Relaxed structures: Fm-3m BaS(100) on F-43m ScAuSn(110)

3 cells of BaS(100) on 2 of ScAuSn(110), with [011] along [1-10]; the film is strained by +1.0% and −4.8% in the plane and +0.9% along its normal. The learned potential PET-MAD placed the film on the substrate, for up to three pairs of terminations. DFT then relaxed up to 6 Å on each side of the interface, with the rest of the substrate held and the rest of the film rigid, and the same atoms of each slab alone.

The interface (20 Au, 18 Ba, 18 S, 20 Sc and 20 Sn atoms), relaxed in r2SCAN+rVV10:
96
Lattice="4.5607 0 0 0 12.8997 0 0 0 53.76" pbc="T T F"
Sn 2.275 0.13 6.943
Sn 2.275 6.58 6.943
Au 4.56 4.958 7.223
Au 4.56 11.408 7.223
Sc 2.279 3.28 7.274
Sc 2.279 9.73 7.274
Sc 0.002 0.005 9.439
Sc 0.002 6.455 9.439
Au 2.281 1.576 9.466
Sn 4.559 3.204 9.45
Au 2.281 8.026 9.466
Sn 4.559 9.654 9.45
Sn 2.28 0 11.738
Sc 2.28 3.225 11.738
Au 0 4.837 11.738
Sn 2.28 6.45 11.738
Sc 2.28 9.675 11.738
Au 0 11.287 11.738
Sc 0 0 14.018
Au 2.28 1.613 14.018
Sn 0 3.225 14.018
Sc 0 6.45 14.018
Au 2.28 8.062 14.018
Sn 0 9.675 14.018
Sn 2.28 0 16.298
Sc 2.28 3.225 16.298
Au 0 4.837 16.298
Sn 2.28 6.45 16.298
Sc 2.28 9.675 16.298
Au 0 11.287 16.298
Sc 0 0 18.579
Au 2.28 1.613 18.579
Sn 0 3.225 18.579
Sc 0 6.45 18.579
Au 2.28 8.062 18.579
Sn 0 9.675 18.579
Sn 2.28 0 20.859
Sc 2.28 3.225 20.859
Au 0 4.837 20.859
Sn 2.28 6.45 20.859
Sc 2.28 9.675 20.859
Au 0 11.287 20.859
Sc 0 0 23.139
Au 2.28 1.613 23.139
Sn 0 3.225 23.139
Sc 0 6.45 23.139
Au 2.28 8.062 23.139
Sn 0 9.675 23.139
Sc 2.28 3.238 25.445
Au 0 4.834 25.403
Sn 2.28 6.377 25.372
Sc 2.28 9.702 25.386
Au 0 11.293 25.433
Sn 2.28 12.89 25.436
Au 2.28 7.945 27.545
Sn 0 9.488 27.539
Sc 0 0.064 27.692
Au 2.28 1.617 27.682
Sn 0 3.267 27.753
Sc 0 6.359 27.949
S 0 11.139 29.696
Ba 2.28 4.258 30.449
S 0 6.6 30.569
Ba 2.28 8.798 30.554
Ba 2.28 0.231 30.842
S 0 2.151 31.1
Ba 0 6.571 33.805
S 2.28 8.799 33.814
S 2.28 0.082 34.02
Ba 0 2.352 34.048
S 2.28 4.488 33.952
Ba 0 10.905 34.072
Ba 2.28 0.151 37.181
S 0 2.301 37.181
Ba 2.28 4.451 37.181
S 0 6.601 37.181
Ba 2.28 8.751 37.181
S 0 10.901 37.181
S 2.28 0.151 40.404
Ba 0 2.301 40.404
S 2.28 4.451 40.404
Ba 0 6.601 40.404
S 2.28 8.751 40.404
Ba 0 10.901 40.404
Ba 2.284 0.156 43.632
S 0.002 2.308 43.641
Ba 2.284 4.456 43.632
S 0.002 6.608 43.641
Ba 2.284 8.756 43.632
S 0.002 10.908 43.641
S 2.283 0.154 46.781
Ba 0.003 2.303 46.798
S 2.283 4.454 46.781
Ba 0.003 6.603 46.798
S 2.283 8.754 46.781
Ba 0.003 10.902 46.798

The strained slab of Fm-3m BaS(100) alone (18 Ba and 18 S atoms), relaxed in r2SCAN+rVV10:
36
Lattice="4.5607 0 0 0 12.8997 0 0 0 30.24" pbc="T T F"
Ba 2.283 0.145 7.113
S 0.002 2.298 7.128
Ba 2.283 4.446 7.112
S 0.003 6.598 7.128
Ba 2.284 8.747 7.117
S 0.002 10.898 7.131
S 2.281 0.149 10.271
Ba 0.002 2.295 10.276
S 2.281 4.448 10.272
Ba 0 6.595 10.278
S 2.281 8.748 10.275
Ba 0.001 10.897 10.281
Ba 2.28 0.142 13.511
S 0 2.292 13.511
Ba 2.28 4.442 13.511
S 0 6.592 13.511
Ba 2.28 8.742 13.511
S 0 10.892 13.511
S 2.28 0.142 16.734
Ba 0 2.292 16.734
S 2.28 4.442 16.734
Ba 0 6.592 16.734
S 2.28 8.742 16.734
Ba 0 10.892 16.734
Ba 2.284 0.147 19.962
S 0.002 2.298 19.971
Ba 2.284 4.447 19.962
S 0.002 6.598 19.971
Ba 2.284 8.746 19.962
S 0.002 10.898 19.971
S 2.283 0.144 23.111
Ba 0.003 2.293 23.128
S 2.283 4.444 23.111
Ba 0.003 6.593 23.128
S 2.283 8.744 23.111
Ba 0.003 10.893 23.128
